Relaxed structures: NaCoNi2O6

In NaCoNi2O6, one O atom in 30 (site 1 of 2) was replaced by N, F or Cl. All runs used one cell of 50 atoms, in which the atoms and the lattice relaxed.

NaCoNi2O6 (C2/m), relaxed in HSE06:
{"group": "C2/m", "cell": {"a": 4.792, "b": 8.289, "c": 5.89, "beta": 105.86}, "sites": [["Co", "2d", 0, 0.5, 0.5], ["Na", "2a", 0, 0, 0], ["Ni", "4h", 0, 0.1672, 0.5], ["O", "4i", 0.2153, 0, 0.6685], ["O", "8j", 0.2272, 0.3317, 0.6687]]}

N substituting for O (site 1 of 2) in NaCoNi2O6 (C2/m), 1 in 30, spin-polarized, relaxed in HSE06:
50
Lattice="0 8.3065 0 -6.4357 0 5.7346 5.5602 -4.1533 5.6106" pbc="T T T"
O -1.58 0 1.9
O 0.768 1.394 1.888
O -1.667 2.785 1.874
O 0.82 4.153 1.875
O -1.667 5.522 1.874
O 0.768 6.912 1.888
Ni -0.818 1.399 2.847
Ni 1.586 2.769 2.826
Co -0.825 4.153 2.834
Ni 1.586 5.538 2.826
Ni -0.818 6.908 2.847
Co 1.578 0 2.87
N 0.005 0 3.682
O 2.419 -1.4 3.777
O -2.389 1.401 3.81
O 2.419 1.4 3.777
O 0.013 2.763 3.791
O -2.451 4.153 3.806
O 2.354 4.153 3.769
O 0.013 5.544 3.791
O -2.389 6.905 3.81
Na 5.551 4.153 5.616
Na -1.815 0 5.705
Na 3.202 0 5.655
Na -4.03 4.153 5.703
Na 0.749 4.153 5.664
O 1.513 -2.755 7.529
O 1.563 0 7.528
O 1.513 2.755 7.529
O -0.887 -1.399 7.555
O -3.21 0 7.576
O -0.887 1.399 7.555
O -3.28 2.755 7.588
O -0.826 4.153 7.558
O -3.28 5.551 7.588
Ni -0.053 -2.765 8.502
Ni -2.449 -1.389 8.529
Ni 2.342 -1.384 8.469
Co -0.056 0 8.499
Ni -2.449 1.389 8.529
Ni 2.342 1.384 8.469
Ni -0.053 2.765 8.502
Co -2.45 4.153 8.531
Co 2.345 4.153 8.473
O 0.769 -1.398 9.447
O 0.769 1.398 9.447
O 0.719 4.153 9.449
O -1.624 -2.754 9.475
O -1.682 0 9.474
O -1.624 2.754 9.475

N substituting for O (site 1 of 2) in NaCoNi2O6 (C2/m), 1 in 30, spin-polarized, relaxed in PBEsol:
50
Lattice="0 8.3779 0 -6.4398 0 5.6442 5.6226 -4.189 5.5885" pbc="T T T"
O -1.641 2.833 1.835
O -1.641 5.545 1.835
O -1.597 0 1.873
O 0.797 1.393 1.855
O 0.812 4.189 1.85
O 0.797 6.985 1.855
Co 1.581 0 2.848
Ni -0.799 1.4 2.828
Ni 1.609 2.792 2.803
Co -0.812 4.189 2.798
Ni 1.609 5.586 2.803
Ni -0.799 6.978 2.828
N 0.028 0 3.683
O 2.421 -1.393 3.761
O -2.405 1.391 3.771
O 2.421 1.393 3.761
O 0.008 2.813 3.76
O -2.422 4.189 3.762
O 2.408 4.189 3.75
O 0.008 5.565 3.76
O -2.405 6.986 3.771
Na 5.615 -4.189 5.594
Na -1.686 0 5.631
Na 3.226 0 5.611
Na -4.025 4.189 5.627
Na 0.789 4.189 5.612
O 1.591 -2.804 7.462
O -0.82 -1.39 7.472
O -3.19 0 7.469
O 1.59 0 7.463
O -0.82 1.39 7.472
O -3.23 2.801 7.487
O 1.591 2.804 7.462
O -0.809 4.189 7.477
O -3.23 5.577 7.487
Co 2.401 -4.189 8.41
Ni -0.009 -2.787 8.424
Ni -2.421 -1.399 8.432
Ni 2.403 -1.4 8.403
Co -0.009 0 8.421
Ni -2.421 1.399 8.432
Ni 2.403 1.4 8.403
Ni -0.009 2.787 8.424
Co -2.42 4.189 8.435
O -1.611 -2.8 9.386
O 0.801 -1.387 9.374
O -1.624 0 9.377
O 0.801 1.387 9.374
O -1.611 2.8 9.386
O 0.792 4.189 9.371

N substituting for O (site 1 of 2) in NaCoNi2O6 (C2/m), 1 in 30, spin-polarized, relaxed in r2SCAN:
50
Lattice="0 8.3514 0 -6.4355 0 5.6315 5.6033 -4.1757 5.5583" pbc="T T T"
O 0.791 1.395 1.837
O -1.648 2.809 1.821
O 0.82 4.176 1.828
O -1.648 5.542 1.821
O 0.791 6.957 1.837
O -1.586 0 1.853
Co 1.575 0 2.84
Ni -0.803 1.399 2.814
Ni 1.602 2.784 2.79
Co -0.816 4.176 2.788
Ni 1.602 5.568 2.79
Ni -0.803 6.952 2.814
N 0.022 0 3.68
O 2.386 4.176 3.745
O 2.419 -1.398 3.755
O -2.397 1.398 3.772
O 2.419 1.398 3.755
O 0.011 2.793 3.756
O -2.432 4.176 3.763
O 0.011 5.559 3.756
O -2.397 6.954 3.772
Na -1.709 0 5.612
Na 3.214 0 5.588
Na -4.024 4.176 5.609
Na 0.778 4.176 5.591
Na 5.593 4.176 5.561
O 1.566 -2.784 7.417
O -0.841 -1.395 7.432
O -3.195 0 7.438
O 1.587 0 7.417
O -0.841 1.395 7.432
O 1.566 2.784 7.417
O -0.808 4.176 7.436
O -3.243 2.782 7.451
O -3.243 5.569 7.451
Co 2.385 -4.176 8.373
Ni -0.021 -2.778 8.39
Ni -2.427 -1.396 8.403
Ni 2.386 -1.395 8.366
Co -0.021 0 8.387
Ni -2.427 1.396 8.403
Ni 2.386 1.395 8.366
Ni -0.021 2.778 8.39
Co -2.426 4.176 8.407
O 0.794 -1.394 9.346
O 0.794 1.394 9.346
O 0.766 4.176 9.346
O -1.612 -2.781 9.363
O -1.645 0 9.358
O -1.612 2.781 9.363

F substituting for O (site 1 of 2) in NaCoNi2O6 (C2/m), 1 in 30, spin-polarized, relaxed in HSE06:
50
Lattice="0 8.3221 0 -6.4073 0 5.6965 5.5949 -4.161 5.641" pbc="T T T"
Na -0.002 0 0.019
O -1.66 2.807 1.841
O -1.66 5.515 1.841
O -1.554 0 1.906
O 0.787 1.388 1.913
O 0.842 4.161 1.877
O 0.787 6.935 1.913
Ni -0.813 1.432 2.828
Ni 1.602 2.775 2.837
Co -0.809 4.161 2.822
Ni 1.602 5.547 2.837
Ni -0.813 6.89 2.828
Co 1.634 0 2.854
O 2.437 -1.409 3.79
O -2.39 1.414 3.781
O 2.437 1.409 3.79
O 0.026 2.799 3.793
O -2.451 4.161 3.778
O 2.378 4.161 3.777
O 0.026 5.523 3.793
O -2.39 6.908 3.781
F 0.068 0 4.014
Na 3.188 0 5.637
Na 0.789 4.161 5.648
Na -1.705 0 5.686
Na -4.003 4.161 5.679
O 1.567 -2.764 7.523
O -0.837 -1.4 7.541
O 1.603 0 7.521
O -0.837 1.4 7.541
O 1.567 2.764 7.523
O -0.773 4.161 7.541
O -3.196 0 7.574
O -3.226 2.76 7.563
O -3.226 5.562 7.563
Ni -0.007 -2.772 8.487
Ni -2.404 -1.397 8.513
Ni 2.378 -1.383 8.466
Co -0.016 0 8.491
Ni -2.404 1.397 8.513
Ni 2.378 1.383 8.466
Ni -0.007 2.772 8.487
Co -2.404 4.161 8.508
Co 2.401 4.161 8.473
O 0.809 -1.402 9.437
O 0.809 1.402 9.437
O 0.759 4.161 9.434
O -1.58 -2.76 9.454
O -1.64 0 9.459
O -1.58 2.76 9.454

F substituting for O (site 1 of 2) in NaCoNi2O6 (C2/m), 1 in 30, spin-polarized, relaxed in PBEsol:
50
Lattice="0 8.3862 0 -6.4427 0 5.6451 5.6252 -4.1931 5.5895" pbc="T T T"
Na 0.003 0 0.016
O -1.639 2.835 1.824
O 0.812 4.193 1.849
O -1.639 5.551 1.824
O -1.574 0 1.899
O 0.797 1.368 1.892
O 0.797 7.018 1.892
Co 1.642 0 2.825
Ni -0.818 1.431 2.807
Ni 1.607 2.793 2.808
Co -0.817 4.193 2.787
Ni 1.607 5.593 2.808
Ni -0.818 6.955 2.807
O -2.433 4.193 3.747
O 2.412 4.193 3.745
O 2.436 -1.399 3.762
O -2.416 1.402 3.761
O 2.436 1.399 3.762
O -0.001 2.829 3.76
O -0.001 5.557 3.76
O -2.416 6.984 3.761
F 0.087 0 4.035
Na -1.688 0 5.629
Na 3.199 0 5.583
Na -4.025 4.193 5.624
Na 0.788 4.193 5.6
O 1.594 -2.81 7.447
O 1.589 0 7.441
O 1.594 2.81 7.447
O -0.827 -1.387 7.459
O -3.25 0 7.493
O -0.827 1.387 7.459
O -3.236 2.804 7.484
O -0.81 4.193 7.465
O -3.236 5.582 7.484
Ni -0.008 -2.791 8.408
Ni -2.419 -1.407 8.431
Ni 2.397 -1.398 8.387
Co -0.014 0 8.409
Ni -2.419 1.407 8.431
Ni 2.397 1.398 8.387
Ni -0.008 2.791 8.408
Co -2.42 4.193 8.43
Co 2.407 4.193 8.405
O -1.604 -2.806 9.374
O 0.802 -1.388 9.355
O -1.619 0 9.374
O 0.802 1.388 9.355
O -1.604 2.806 9.374
O 0.79 4.193 9.357

F substituting for O (site 1 of 2) in NaCoNi2O6 (C2/m), 1 in 30, spin-polarized, relaxed in r2SCAN:
50
Lattice="0 8.3637 0 -6.432 0 5.621 5.6143 -4.1818 5.5638" pbc="T T T"
Na -0.002 0 0.019
O -1.65 2.826 1.802
O 0.824 4.182 1.828
O -1.65 5.538 1.802
O -1.569 0 1.873
O 0.795 1.378 1.867
O 0.795 6.986 1.867
Co 1.64 0 2.812
Ni -0.818 1.434 2.792
Ni 1.606 2.786 2.795
Co -0.815 4.182 2.779
Ni 1.606 5.577 2.795
Ni -0.818 6.93 2.792
O -2.443 4.182 3.747
O 2.398 4.182 3.743
O 2.438 -1.404 3.758
O -2.409 1.41 3.756
O 2.438 1.404 3.758
O 0.009 2.817 3.756
O 0.009 5.547 3.756
O -2.409 6.954 3.756
F 0.071 0 3.99
Na -1.692 0 5.603
Na 3.2 0 5.562
Na -4.02 4.182 5.601
Na 0.791 4.182 5.576
O 1.581 -2.79 7.402
O -0.834 -1.394 7.416
O 1.595 0 7.398
O -0.834 1.394 7.416
O -3.234 2.785 7.441
O 1.581 2.79 7.402
O -0.796 4.182 7.42
O -3.234 5.578 7.441
O -3.228 0 7.45
Ni -0.009 -2.784 8.372
Ni -2.415 -1.403 8.397
Ni 2.389 -1.393 8.351
Co -0.016 0 8.373
Ni -2.415 1.403 8.397
Ni 2.389 1.393 8.351
Ni -0.009 2.784 8.372
Co -2.416 4.182 8.394
Co 2.404 4.182 8.365
O -1.596 -2.786 9.346
O 0.803 -1.395 9.328
O -1.631 0 9.348
O 0.803 1.395 9.328
O -1.596 2.786 9.346
O 0.775 4.182 9.329

Cl substituting for O (site 1 of 2) in NaCoNi2O6 (C2/m), 1 in 30, spin-polarized, relaxed in HSE06:
50
Lattice="-0.0147 8.3398 -0.0382 -6.5436 -0.0147 5.8856 5.4955 -4.2045 5.5875" pbc="T T T"
O -1.771 2.86 1.815
O 0.779 4.147 1.845
O 0.735 1.336 1.939
O -1.695 5.616 1.904
O 0.695 6.929 1.943
O -1.598 -0.061 2.004
Ni 1.554 2.759 2.8
Co -0.872 4.163 2.806
Ni 1.556 5.529 2.801
Co 1.613 -0.027 2.882
Ni -0.869 1.422 2.855
Ni -0.879 6.884 2.921
O 2.353 4.149 3.714
O 2.459 -1.45 3.766
O 2.437 1.407 3.758
O -2.46 1.452 3.808
O -0.025 2.81 3.76
O -2.5 4.177 3.793
O -0.013 5.494 3.792
O -2.477 6.918 3.841
Cl 0.067 -0.132 4.552
Na 3.169 -0.029 5.601
Na 5.375 4.139 5.598
Na 0.635 4.128 5.658
Na -2.366 0.193 5.754
Na -4.126 4.142 5.761
O 1.382 -2.813 7.54
O 1.42 -0.012 7.515
O 1.368 2.731 7.531
O -1.029 -1.447 7.609
O -1.045 1.371 7.602
O -0.976 4.126 7.59
O -3.403 -0.039 7.718
O -3.427 2.717 7.682
O -3.44 5.532 7.67
Ni 2.217 -1.407 8.436
Ni -0.17 -2.808 8.544
Co -0.185 -0.035 8.519
Ni 2.203 1.36 8.46
Ni -0.185 2.746 8.525
Co 2.218 4.136 8.456
Ni -2.564 -1.44 8.625
Ni -2.575 1.365 8.624
Co -2.584 4.132 8.594
O 0.66 1.367 9.449
O -1.722 -2.798 9.547
O 0.657 -1.428 9.456
O -1.782 -0.036 9.544
O -1.733 2.737 9.531
O 0.602 4.145 9.45

Cl substituting for O (site 1 of 2) in NaCoNi2O6 (C2/m), 1 in 30, spin-polarized, relaxed in PBEsol:
50
Lattice="-0.0104 8.3963 -0.0173 -6.6014 -0.0039 5.8625 5.5022 -4.2166 5.5108" pbc="T T T"
O -1.756 2.885 1.831
O 0.731 4.193 1.832
O 0.714 1.334 1.918
O -1.703 5.618 1.902
O 0.705 7.02 1.932
O -1.649 -0.029 1.984
Co 1.596 -0.017 2.85
Ni 1.548 2.786 2.775
Co -0.886 4.205 2.803
Ni 1.554 5.583 2.785
Ni -0.881 1.414 2.853
Ni -0.879 6.967 2.916
O 2.448 -1.429 3.731
O 2.425 1.409 3.722
O -0.058 2.844 3.742
O 2.387 4.182 3.685
O -2.481 1.434 3.804
O -2.492 4.207 3.795
O -0.031 5.531 3.785
O -2.515 6.999 3.84
Cl 0.1 -0.086 4.573
Na 3.154 0.008 5.539
Na 5.391 4.179 5.535
Na 0.614 4.171 5.621
Na -2.343 0.101 5.736
Na -4.179 4.193 5.742
O 1.369 -0.002 7.444
O 1.373 -2.831 7.461
O -1.058 -1.406 7.532
O -1.069 1.376 7.531
O 1.363 2.795 7.458
O -1.044 4.183 7.531
O -3.473 2.785 7.625
O -3.478 5.573 7.622
O -3.497 -0.016 7.656
Ni 2.198 -1.403 8.365
Co -0.22 -0.013 8.446
Ni 2.191 1.39 8.384
Co 2.198 4.181 8.389
Ni -0.207 -2.807 8.464
Ni -0.217 2.783 8.458
Co -2.631 4.182 8.54
Ni -2.617 -1.426 8.556
Ni -2.626 1.396 8.558
O 0.623 -1.398 9.378
O 0.616 1.371 9.377
O 0.608 4.19 9.382
O -1.775 -2.823 9.473
O -1.794 -0.014 9.469
O -1.786 2.8 9.467
